Relaxed structures from a DFT study of an O vacancy near the interface of SiO2 on Si0.75Ge0.25(001) strained to Si

They can include metastable forms and reference structures, such as a clean host or a free molecule. Learned potentials proposed many of the starting structures, and made any amorphous part.

A periodic cell (Ge20H6O68Si113), relaxed in r2SCAN:
207
Lattice="10.8886 0 0 0 10.8886 0 0.5327 0.1803 30.2467" pbc="T T T"
O 2.788 8.168 0.112
O 8.309 2.695 0.232
Si 1.637 7.06 0.546
Si 4.397 4.084 0.595
Si 3.887 9.309 0.602
Si 1.22 1.338 0.659
Si 7.438 7.378 0.714
Si 9.145 9.104 0.692
Si 7.227 1.562 0.759
Si 9.416 3.768 0.829
Si 2.802 5.388 1.809
Si 2.746 0.028 1.914
Si 8.294 5.524 1.94
Si 0.081 8.176 1.923
Si 5.559 8.2 1.902
Si 5.661 2.761 2.044
Si 8.284 10.836 2.064
Si 10.897 2.605 2.187
Si 4.191 6.762 3.224
Si 4.168 1.386 3.279
Si 1.487 4.064 3.3
Si 9.679 6.797 3.349
Si 1.441 9.533 3.316
Si 6.981 4.146 3.382
Si 6.838 9.539 3.375
Si 9.586 1.26 3.513
Si 2.86 8.163 4.626
Si 2.861 2.75 4.691
Ge 0.128 5.41 4.739
Ge 5.519 5.445 4.727
Si 8.283 8.182 4.69
Ge 5.485 10.905 4.749
Si 8.293 2.75 4.768
Ge 0.109 10.805 4.826
Ge 1.51 1.384 6.134
Si 4.18 4.07 6.139
Ge 1.528 6.83 6.112
Ge 6.937 6.834 6.131
Si 4.148 9.492 6.117
Ge 6.908 1.402 6.155
Si 9.655 4.053 6.163
Si 9.597 9.467 6.18
Si 11.012 2.721 7.545
Si 5.541 2.755 7.539
Si 2.864 5.443 7.526
Si 8.302 5.427 7.51
Si 5.542 8.193 7.515
Si 11.001 8.151 7.521
Si 2.844 10.868 7.517
Si 8.282 10.884 7.531
Si 4.184 1.377 8.865
Si 9.634 1.367 8.906
Si 1.513 4.066 8.886
Si 6.949 4.08 8.891
Si 4.204 6.827 8.899
Si 9.653 6.787 8.875
Si 1.479 9.511 8.88
Si 6.916 9.533 8.889
Si 8.305 8.165 10.218
Si 2.888 2.741 10.269
Si 8.304 2.747 10.289
Ge 5.579 5.441 10.286
Ge 11.009 5.404 10.27
Si 2.856 8.2 10.271
Ge 5.529 10.911 10.268
Ge 11.001 10.863 10.29
Si 9.611 9.473 11.65
Ge 1.542 1.372 11.681
Ge 6.899 1.417 11.705
Si 4.228 4.072 11.697
Si 9.665 4.063 11.706
Ge 1.524 6.791 11.677
Ge 6.987 6.833 11.696
Si 4.175 9.565 11.685
Si 10.961 8.11 13.021
Si 5.572 8.239 13.004
Si 8.24 10.828 12.989
Si 11.056 2.725 13.054
Si 2.928 5.439 13.08
Si 8.35 5.437 13.1
Si 2.874 10.908 13.14
Si 5.55 2.79 13.169
Si 9.627 1.291 14.255
Si 1.452 9.433 14.338
Si 1.576 4.061 14.423
Si 4.29 6.893 14.391
Si 6.9 9.533 14.436
Si 6.995 4.144 14.514
Si 9.668 6.803 14.507
Si 4.199 1.426 14.571
Si 10.919 10.756 15.595
Si 8.403 2.663 15.705
Si 2.855 8.18 15.74
Ge 11.119 5.424 15.832
Si 8.294 8.226 15.813
Ge 5.789 5.746 15.868
Ge 5.609 10.934 15.913
Si 3.043 2.975 15.969
O 1.088 0.893 16.319
Si 10.102 3.627 16.994
Si 4.233 4.601 17.113
Si 1.85 6.587 17.139
Si 4.014 9.641 17.148
Si 9.442 9.765 17.104
Si 7.33 1.18 17.158
Si 0.823 2.005 17.468
O 2.332 2.623 17.469
Ge 6.965 7.201 17.52
O 3.051 5.607 17.675
O 8.395 10.917 17.657
H 3.069 10.574 17.824
O 5.041 3.986 18.389
H 9.664 3.992 18.352
O 10.022 8.983 18.428
O 6.839 2.03 18.463
O 1.144 7.24 18.453
Si 5.423 8.622 18.675
O 11.203 1.204 18.785
Si 6.361 3.426 19.129
O 7.583 4.502 19.148
O 9.634 6.43 19.186
Si 10.667 7.692 19.179
Si 8.053 6.05 19.389
O 6.084 9.867 19.55
O 4.817 7.588 19.807
Si 10.998 1.243 20.387
O 5.932 3.142 20.645
O 11.067 8.151 20.677
O 9.43 1.219 20.841
O 0.805 2.608 20.865
O 7.815 6.348 20.983
O 0.782 10.776 20.99
O 4.783 0.799 21.083
Si 5.787 10.425 21.054
O 3.375 2.959 21.334
Si 4.649 7.696 21.42
Si 4.844 2.353 21.534
O 1.708 4.979 21.603
Si 11.015 9.443 21.648
O 7.159 10.938 21.731
Si 1.879 3.36 21.799
O 3.124 7.301 21.78
O 5.065 9.207 21.86
Si 8.723 0.301 21.992
O 9.455 9.747 21.973
O 5.588 6.656 22.212
Si 7.098 6.14 22.429
Si 2.425 6.068 22.562
O 7.112 4.591 22.92
O 0.896 9.132 23.025
O 5.385 2.525 23.053
O 1.535 2.866 23.297
O 8.961 1.006 23.432
O 3.556 5.222 23.355
O 7.762 7.045 23.6
O 1.412 6.65 23.673
Si 6.348 3.528 23.89
H 2.006 3.256 24.042
Si 0.749 8.025 24.192
O 10.102 7.712 24.495
O 7.392 2.639 24.753
Si 8.367 1.337 24.91
O 5.425 4.369 24.924
Si 3.989 5.104 24.9
Si 8.645 7.241 24.943
O 7.46 10.905 25.335
O 2.805 4.183 25.545
O 4.11 6.585 25.536
O 1.44 8.573 25.527
O 8.711 5.812 25.719
O 8.081 8.399 25.938
O 5.576 8.846 25.894
H 2.834 10.624 26.045
O 0.729 2.63 26.244
Si 7.01 9.59 26.197
Si 10.057 2.152 26.57
Si 4.65 7.691 26.599
Si 2.215 9.439 26.65
Si 1.993 3.505 26.778
O 9.344 3.545 27.072
Si 8.946 5.121 27.165
O 3.377 8.457 27.248
O 3.057 2.564 27.56
O 5.192 4.162 27.614
O 10.211 0.989 27.721
O 1.551 4.71 27.75
O 5.485 6.842 27.712
O 6.926 10.14 27.723
O 1.165 9.921 27.788
O 5.359 1.439 27.913
O 10.134 5.96 27.911
O 7.579 5.233 28.013
Si 4.524 2.797 28.208
Si 6.005 5.415 28.285
Si 6.119 0.24 28.717
Si 10.988 10.78 28.656
Si 0.55 5.478 28.751
O 9.94 9.757 29.365
O 1.376 6.685 29.451
H 7.697 7.294 29.528
O 5.038 10.23 29.523
O 7.168 0.961 29.703
O 4.438 3.075 29.804
O 0.846 0.613 29.886
O 10.912 4.428 29.851
O 5.742 5.349 29.891
H 2.379 2.547 30.077

A periodic cell (Ge20H6O68Si113, charge +2), relaxed in r2SCAN:
207
Lattice="10.8886 0 0 0 10.8886 0 0.5327 0.1803 30.2467" pbc="T T T"
O 2.833 8.181 0.139
O 8.346 2.681 0.222
Si 1.674 7.093 0.594
Si 3.967 9.301 0.585
Si 1.27 1.272 0.661
Si 7.269 1.53 0.717
Si 4.431 4.1 0.682
Si 9.464 3.756 0.794
Si 7.46 7.357 0.77
Si 9.146 9.077 0.768
Si 2.834 0.027 1.919
Si 2.835 5.416 1.863
Si 5.593 8.2 1.942
Si 8.346 5.5 1.951
Si 0.12 8.197 1.975
Si 5.714 2.73 2.057
Si 8.307 10.841 2.097
Si 0.071 2.605 2.158
Si 4.217 1.386 3.3
Si 1.514 4.07 3.311
Si 4.22 6.783 3.261
Si 1.498 9.556 3.325
Si 7.026 4.134 3.382
Si 9.715 6.795 3.364
Si 6.861 9.551 3.403
Si 9.631 1.285 3.5
Si 2.894 2.757 4.703
Ge 5.564 5.449 4.735
Si 2.893 8.181 4.665
Si 8.315 8.186 4.706
Si 8.336 2.759 4.787
Ge 0.159 5.412 4.761
Ge 0.15 10.829 4.83
Ge 5.516 10.912 4.787
Ge 1.539 1.401 6.145
Si 4.214 4.084 6.138
Ge 1.554 6.838 6.124
Ge 6.966 6.842 6.141
Si 4.177 9.509 6.146
Ge 6.945 1.412 6.165
Si 9.686 4.066 6.18
Si 9.634 9.484 6.173
Si 5.572 2.771 7.549
Si 8.33 5.442 7.53
Si 2.897 5.454 7.54
Si 0.14 8.166 7.533
Si 5.572 8.203 7.538
Si 2.869 10.887 7.543
Si 8.317 10.894 7.543
Si 0.153 2.737 7.567
Si 4.21 1.403 8.872
Si 9.66 1.381 8.913
Si 1.543 4.084 8.896
Si 6.972 4.096 8.897
Si 4.227 6.842 8.908
Si 9.676 6.809 8.883
Si 1.501 9.527 8.887
Si 6.948 9.548 8.899
Si 8.331 8.183 10.24
Si 2.914 2.763 10.289
Si 8.323 2.761 10.299
Ge 11.035 5.427 10.28
Ge 5.602 5.458 10.298
Si 2.875 8.215 10.284
Ge 5.555 10.933 10.276
Ge 11.024 10.879 10.302
Ge 1.563 1.388 11.682
Ge 6.915 1.44 11.714
Si 4.249 4.101 11.708
Si 9.681 4.084 11.7
Ge 1.54 6.814 11.687
Ge 7.002 6.853 11.701
Si 9.638 9.497 11.664
Si 4.192 9.59 11.68
Si 11.067 2.74 13.047
Si 10.986 8.139 13.042
Si 5.583 8.265 13.002
Si 8.256 10.849 12.999
Si 2.943 5.468 13.093
Si 8.366 5.456 13.1
Si 2.893 10.927 13.144
Si 5.566 2.817 13.181
Si 9.639 1.318 14.255
Si 1.579 4.076 14.404
Si 4.291 6.944 14.396
Si 1.483 9.46 14.36
Si 6.908 9.55 14.433
Si 7.008 4.177 14.518
Si 9.674 6.826 14.501
Si 4.21 1.447 14.567
Si 10.927 10.778 15.595
Si 8.42 2.696 15.706
Ge 11.136 5.454 15.804
Si 2.891 8.232 15.791
Si 8.289 8.234 15.813
Ge 5.788 5.795 15.854
Ge 5.631 10.964 15.904
Si 3.035 2.991 15.95
O 1.083 0.913 16.336
Si 10.108 3.683 16.98
Si 7.356 1.193 17.141
Si 4.226 4.627 17.061
Si 1.861 6.601 17.124
Si 9.445 9.768 17.088
Si 4.062 9.713 17.202
Si 0.816 2.057 17.449
O 2.333 2.654 17.461
Ge 6.948 7.238 17.541
O 3.058 5.62 17.665
O 8.402 10.919 17.659
H 3.113 10.66 17.853
O 5.049 3.978 18.306
H 9.672 4.04 18.342
O 1.119 7.199 18.441
O 10.016 8.972 18.412
O 6.848 2.012 18.464
O 11.152 1.277 18.77
Si 5.466 8.706 18.761
Si 6.335 3.414 19.08
Si 10.644 7.665 19.146
O 7.558 4.479 19.172
O 9.592 6.424 19.21
Si 8.007 6.042 19.369
O 6.133 9.919 19.757
O 4.789 7.691 19.871
Si 10.813 1.312 20.335
O 5.779 3.098 20.559
O 11.08 8.141 20.636
O 9.193 1.225 20.715
O 0.462 2.701 20.92
O 3.066 2.985 20.901
O 7.689 6.368 20.942
O 0.552 10.846 20.984
O 4.58 0.833 21.078
Si 5.567 10.474 21.165
Si 4.516 2.446 21.308
Si 4.537 7.739 21.47
Si 10.858 9.438 21.548
O 1.55 5.026 21.632
O 9.216 9.636 21.648
Si 1.695 3.401 21.694
Si 8.639 0.222 21.834
O 3.009 7.325 21.764
O 4.875 9.27 21.975
O 6.92 0.193 22.1
O 5.508 6.746 22.278
Si 6.998 6.134 22.385
Si 2.269 6.131 22.574
O 6.895 4.557 22.793
O 4.789 2.792 22.86
O 0.604 9.231 22.999
O 1.622 2.789 23.181
O 8.83 0.725 23.381
O 3.412 5.326 23.388
O 1.234 6.761 23.632
O 7.78 6.931 23.551
Si 5.977 3.543 23.655
Si 7.292 0.777 23.871
H 2.077 3.184 23.933
O 6.859 2.266 24.188
Si 0.603 8.139 24.191
O 9.986 7.842 24.631
O 6.748 10.551 24.843
O 5.31 4.354 24.877
Si 3.86 5.087 24.912
Si 8.553 7.214 24.942
O 1.427 8.727 25.425
O 2.722 4.098 25.503
O 8.704 5.813 25.742
O 3.932 6.471 25.705
O 7.79 8.328 25.849
O 5.238 8.74 26.028
Si 6.674 9.461 26.085
H 2.9 10.595 26.267
O 0.755 2.684 26.503
Si 2.107 9.442 26.704
Si 4.387 7.581 26.785
Si 10.118 2.261 26.874
Si 2.041 3.579 26.873
O 9.29 3.626 27.228
Si 8.945 5.223 27.231
O 3.082 8.317 27.388
O 6.869 10.277 27.466
O 3.117 2.653 27.626
O 5.301 4.168 27.688
O 0.969 9.949 27.734
O 1.657 4.859 27.771
O 10.179 6.043 27.913
O 5.305 6.834 27.892
O 5.355 1.473 27.992
O 10.17 1.128 28.05
O 7.583 5.443 28.059
Si 4.568 2.845 28.293
Si 6.011 5.46 28.39
Si 6.159 0.237 28.664
Si 0.585 5.548 28.767
Si 10.929 10.755 28.775
O 9.867 9.721 29.43
O 1.362 6.738 29.531
O 5.152 10.139 29.47
H 7.714 7.342 29.575
O 7.253 0.893 29.653
O 10.926 4.425 29.789
H 2.347 2.407 29.943
O 4.418 3.132 29.879
O 0.897 0.402 30.032
O 5.821 5.342 29.998

A periodic cell (Ge20H6O68Si113, charge +2), relaxed in HSE06:
207
Lattice="10.8886 0 0 0 10.8886 0 0.5327 0.1803 30.2467" pbc="T T T"
O 8.335 2.612 0.193
O 2.818 8.097 0.156
Si 3.973 9.219 0.591
Si 1.411 1.184 0.708
Si 4.466 4.137 0.73
Si 7.246 1.464 0.752
Si 9.482 3.638 0.758
Si 1.688 7.036 0.753
Si 7.522 7.377 0.781
Si 9.198 9.092 0.811
Si 8.442 5.494 1.876
Si 5.634 8.173 1.945
Si 2.901 5.411 1.959
Si 0.155 8.221 2.034
Si 2.934 10.854 1.973
Si 0.169 2.579 2.109
Si 5.744 2.725 2.063
Si 8.333 10.832 2.128
Si 4.279 1.367 3.336
Si 1.555 4.05 3.343
Si 7.115 4.116 3.347
Si 4.291 6.784 3.315
Si 9.763 6.771 3.369
Si 1.556 9.55 3.38
Si 6.887 9.529 3.419
Si 9.687 1.293 3.486
Si 2.934 2.728 4.712
Ge 5.65 5.428 4.727
Si 2.947 8.173 4.693
Si 8.343 8.157 4.694
Si 8.401 2.757 4.771
Ge 0.197 5.396 4.774
Ge 0.196 10.842 4.833
Ge 5.57 10.897 4.81
Si 4.268 4.068 6.128
Ge 1.598 6.827 6.136
Ge 1.579 1.397 6.173
Ge 7.005 1.411 6.164
Si 9.722 4.058 6.196
Ge 7.012 6.832 6.161
Si 4.217 9.505 6.173
Si 9.668 9.473 6.155
Si 5.614 2.759 7.535
Si 2.946 5.439 7.525
Si 8.369 5.431 7.534
Si 0.17 8.162 7.515
Si 5.608 8.193 7.539
Si 8.361 10.881 7.528
Si 0.187 2.733 7.571
Si 2.904 10.878 7.551
Si 4.247 1.399 8.869
Si 9.691 1.371 8.909
Si 1.582 4.081 8.89
Si 7.001 4.087 8.894
Si 4.258 6.834 8.906
Si 9.711 6.808 8.878
Si 1.526 9.516 8.883
Si 6.984 9.545 8.892
Si 8.361 8.18 10.221
Si 8.348 2.75 10.281
Si 2.945 2.758 10.269
Ge 0.18 5.425 10.263
Ge 5.628 5.449 10.282
Si 2.898 8.206 10.266
Ge 5.587 10.927 10.261
Ge 11.05 10.87 10.287
Si 9.658 9.494 11.65
Ge 1.587 1.386 11.665
Ge 6.939 1.436 11.708
Si 4.268 4.098 11.693
Si 9.702 4.082 11.678
Ge 1.561 6.815 11.681
Ge 7.022 6.853 11.684
Si 4.209 9.588 11.661
Si 11.082 2.739 13.016
Si 11.001 8.142 13.024
Si 5.593 8.261 12.974
Si 8.277 10.839 12.982
Si 2.963 5.462 13.072
Si 8.383 5.452 13.071
Si 2.91 10.923 13.122
Si 5.577 2.814 13.159
Si 9.659 1.319 14.231
Si 1.493 9.467 14.343
Si 1.588 4.074 14.375
Si 4.298 6.947 14.373
Si 6.913 9.545 14.405
Si 4.215 1.45 14.546
Si 7.016 4.178 14.488
Si 9.678 6.83 14.472
Si 10.928 10.777 15.575
Si 8.422 2.693 15.663
Ge 11.144 5.459 15.76
Ge 5.791 5.792 15.826
Si 2.893 8.229 15.767
Si 8.276 8.221 15.785
Si 3.025 2.987 15.926
Ge 5.638 10.962 15.87
O 1.065 0.884 16.371
Si 10.102 3.693 16.927
Si 4.216 4.627 17.027
Si 9.429 9.761 17.043
Si 7.358 1.196 17.105
Si 1.856 6.6 17.1
Si 4.065 9.714 17.167
Si 0.799 2.072 17.43
O 2.317 2.658 17.433
Ge 6.941 7.229 17.526
O 3.055 5.623 17.636
O 8.402 10.921 17.621
H 3.124 10.66 17.827
O 5.047 3.984 18.272
H 9.651 4.068 18.28
O 6.847 2.02 18.426
O 1.098 7.185 18.418
O 10.001 8.958 18.362
Si 5.453 8.708 18.733
O 11.115 1.35 18.779
Si 6.319 3.409 19.05
Si 10.627 7.668 19.114
O 7.54 4.471 19.182
O 9.576 6.43 19.222
Si 7.994 6.033 19.366
O 6.099 9.925 19.746
O 4.767 7.702 19.849
Si 10.768 1.353 20.333
O 5.731 3.078 20.519
O 11.056 8.179 20.598
O 9.153 1.256 20.735
O 3.01 2.988 20.891
O 7.679 6.342 20.95
O 0.405 2.73 20.953
O 0.511 10.881 20.962
O 4.534 0.832 21.072
Si 5.522 10.475 21.143
Si 4.466 2.447 21.273
Si 4.514 7.745 21.44
Si 10.824 9.469 21.508
O 9.185 9.663 21.634
Si 1.656 3.414 21.702
O 1.514 5.039 21.658
O 2.987 7.332 21.735
Si 8.603 0.24 21.838
O 4.841 9.271 21.959
O 6.875 0.193 22.098
O 5.488 6.757 22.252
Si 6.962 6.116 22.373
Si 2.236 6.164 22.563
O 4.728 2.806 22.826
O 6.832 4.546 22.798
O 0.568 9.263 22.963
O 1.601 2.798 23.188
O 8.76 0.721 23.395
O 3.383 5.372 23.384
Si 5.909 3.529 23.642
O 1.225 6.817 23.631
O 7.731 6.882 23.571
Si 7.209 0.756 23.841
H 2.031 3.215 23.937
O 6.769 2.241 24.174
Si 0.552 8.185 24.159
O 9.932 7.865 24.575
O 6.679 10.54 24.833
O 5.235 4.329 24.874
Si 3.82 5.119 24.896
Si 8.521 7.224 24.929
O 1.315 8.802 25.419
O 2.639 4.163 25.49
O 3.908 6.481 25.721
O 8.745 5.852 25.778
O 7.74 8.329 25.83
O 5.19 8.743 26.076
Si 6.625 9.463 26.083
H 2.882 10.622 26.208
Si 2.039 9.516 26.669
Si 4.303 7.602 26.811
O 0.703 2.99 26.926
Si 2.126 3.743 26.948
Si 8.893 5.312 27.285
O 9.135 3.686 27.4
O 2.975 8.352 27.356
O 6.835 10.287 27.458
O 3.205 2.777 27.611
O 5.438 4.176 27.737
O 0.925 10.123 27.682
O 1.868 5.089 27.824
Si 10.397 2.879 28.002
O 10.21 6.024 27.97
O 5.166 6.843 27.953
O 5.344 1.475 28.07
O 7.553 5.678 28.071
Si 4.64 2.892 28.336
O 10.274 1.344 28.416
Si 5.992 5.537 28.441
Si 6.132 0.201 28.692
Si 0.632 5.509 28.759
Si 10.994 10.809 28.887
O 10.876 3.975 29.337
O 9.914 9.761 29.466
O 5.124 10.081 29.464
H 7.773 7.417 29.584
O 7.234 0.817 29.693
H 2.452 2.248 29.902
O 4.413 3.217 29.898
O 1.2 6.472 29.877
O 5.847 5.39 30.044
O 1.05 0.25 30.139

A periodic cell (Ge20H6O68Si113, charge +1, net moment 1 μB), relaxed in HSE06:
207
Lattice="10.8886 0 0 0 10.8886 0 0.5327 0.1803 30.2467" pbc="T T T"
O 8.323 2.621 0.206
O 2.794 8.108 0.173
Si 3.942 9.232 0.613
Si 1.413 1.204 0.718
Si 9.477 3.651 0.741
Si 4.47 4.152 0.693
Si 7.236 1.485 0.786
Si 1.665 7.044 0.76
Si 7.514 7.394 0.77
Si 9.192 9.112 0.8
Si 2.89 5.408 1.938
Si 8.43 5.505 1.866
Si 5.621 8.179 1.941
Si 0.137 8.232 2.04
Si 2.912 10.863 1.998
Si 0.152 2.589 2.108
Si 5.727 2.753 2.068
Si 8.326 10.838 2.138
Si 4.266 1.381 3.339
Si 1.544 4.055 3.336
Si 7.103 4.133 3.349
Si 4.274 6.782 3.304
Si 9.743 6.777 3.367
Si 6.873 9.531 3.418
Si 1.531 9.556 3.392
Si 9.677 1.3 3.49
Si 2.913 2.731 4.714
Ge 5.628 5.431 4.727
Si 2.925 8.167 4.685
Si 8.32 8.156 4.695
Si 8.38 2.76 4.768
Ge 0.178 5.397 4.767
Ge 0.172 10.844 4.843
Ge 5.552 10.899 4.807
Si 4.247 4.067 6.128
Ge 1.576 6.825 6.133
Ge 1.559 1.397 6.175
Ge 6.985 1.411 6.162
Si 9.702 4.057 6.19
Ge 6.988 6.831 6.161
Si 4.194 9.501 6.162
Si 9.642 9.471 6.158
Si 5.588 2.751 7.534
Si 2.919 5.433 7.524
Si 8.342 5.423 7.529
Si 0.144 8.154 7.513
Si 5.577 8.187 7.533
Si 2.878 10.867 7.545
Si 8.332 10.875 7.529
Si 0.159 2.727 7.568
Si 4.22 1.384 8.863
Si 9.664 1.364 8.907
Si 1.553 4.072 8.886
Si 6.976 4.079 8.892
Si 4.23 6.826 8.903
Si 9.683 6.797 8.873
Si 1.499 9.508 8.88
Si 6.949 9.536 8.884
Si 8.32 8.163 10.208
Si 2.91 2.738 10.258
Si 8.318 2.738 10.28
Ge 5.596 5.434 10.28
Ge 11.035 5.41 10.258
Si 2.867 8.194 10.263
Ge 5.553 10.909 10.26
Ge 11.017 10.856 10.285
Si 9.611 9.476 11.633
Ge 1.552 1.374 11.664
Ge 6.906 1.419 11.7
Si 4.234 4.07 11.681
Si 9.671 4.067 11.68
Ge 1.529 6.798 11.673
Ge 6.991 6.836 11.682
Si 4.176 9.57 11.663
Si 11.047 2.722 13.022
Si 10.944 8.115 12.997
Si 5.558 8.238 12.975
Si 8.238 10.82 12.975
Si 5.539 2.786 13.149
Si 2.925 5.43 13.055
Si 8.345 5.431 13.073
Si 2.87 10.904 13.118
Si 9.616 1.297 14.229
Si 1.424 9.445 14.304
Si 1.555 4.058 14.382
Si 4.266 6.895 14.353
Si 6.876 9.529 14.404
Si 4.179 1.426 14.545
Si 6.976 4.143 14.478
Si 9.641 6.811 14.473
Si 10.888 10.758 15.572
Si 8.368 2.655 15.664
Si 2.803 8.164 15.684
Ge 11.091 5.424 15.772
Ge 5.762 5.746 15.819
Si 8.246 8.21 15.78
Si 3.001 2.972 15.93
Ge 5.577 10.92 15.877
O 1.039 0.873 16.338
Si 10.059 3.643 16.93
Si 7.293 1.171 17.121
Si 4.189 4.605 17.051
Si 1.802 6.579 17.1
Si 3.953 9.623 17.069
Si 9.392 9.752 17.052
Si 0.773 2.033 17.435
O 2.285 2.636 17.424
Ge 6.913 7.184 17.489
O 3.016 5.613 17.618
O 8.358 10.909 17.61
H 3.021 10.555 17.759
O 5.009 3.984 18.309
H 9.613 4.035 18.278
O 6.793 2.022 18.418
O 1.074 7.206 18.412
O 9.975 8.959 18.363
Si 5.317 8.587 18.605
O 11.121 1.307 18.775
Si 6.297 3.41 19.082
O 7.526 4.474 19.141
Si 10.607 7.683 19.138
O 9.562 6.433 19.194
Si 7.985 6.027 19.363
O 5.896 9.882 19.452
O 4.724 7.565 19.753
Si 10.844 1.312 20.359
O 5.788 3.118 20.573
O 11.014 8.188 20.619
O 9.265 1.253 20.769
O 0.587 2.674 20.917
O 7.696 6.328 20.947
Si 5.58 10.451 20.939
O 0.631 10.841 20.939
O 4.572 0.821 20.99
O 3.181 3.023 21.183
Si 4.631 2.381 21.416
Si 4.523 7.713 21.355
O 1.528 5.024 21.646
Si 10.87 9.494 21.556
O 6.969 10.952 21.568
O 2.996 7.319 21.706
Si 8.526 0.283 21.846
Si 1.724 3.404 21.782
O 4.882 9.241 21.768
O 9.285 9.745 21.799
O 5.484 6.725 22.191
Si 6.966 6.123 22.376
Si 2.262 6.15 22.539
O 6.902 4.571 22.851
O 5.081 2.59 22.96
O 0.705 9.237 22.969
O 8.653 0.908 23.333
O 1.501 2.869 23.289
O 3.408 5.338 23.348
O 1.276 6.783 23.646
O 7.693 6.944 23.57
Si 6.1 3.525 23.796
H 1.961 3.283 24.022
Si 0.595 8.155 24.148
O 9.955 7.848 24.498
O 7.067 2.542 24.634
Si 7.877 1.137 24.733
O 5.263 4.397 24.886
Si 3.86 5.174 24.865
Si 8.532 7.263 24.901
O 6.891 10.742 25.053
O 2.677 4.25 25.522
O 1.29 8.739 25.469
O 3.946 6.578 25.633
O 8.752 5.88 25.755
O 7.817 8.365 25.854
O 5.285 8.816 26.049
Si 6.733 9.537 26.127
H 2.838 10.646 26.114
Si 2.058 9.523 26.642
Si 4.38 7.668 26.74
O 0.745 3.029 26.929
Si 2.173 3.779 26.959
Si 8.913 5.329 27.248
O 3.062 8.417 27.326
O 9.161 3.702 27.373
O 3.242 2.781 27.597
O 6.888 10.195 27.611
O 5.479 4.173 27.724
O 0.97 10.132 27.694
O 1.914 5.092 27.887
O 10.24 6.03 27.936
O 5.21 6.853 27.88
Si 10.418 2.894 27.973
O 5.388 1.464 28.053
O 7.589 5.678 28.077
Si 4.685 2.884 28.307
O 10.306 1.363 28.407
Si 6.016 5.552 28.402
Si 6.135 0.191 28.732
Si 0.638 5.52 28.759
Si 11.021 10.825 28.876
O 10.866 3.99 29.339
O 9.933 9.787 29.465
O 5.07 10.13 29.507
H 7.765 7.43 29.574
O 7.205 0.824 29.758
H 2.478 2.281 29.934
O 4.456 3.203 29.875
O 1.164 6.496 29.891
O 5.83 5.421 30.011
O 1.067 0.272 30.138
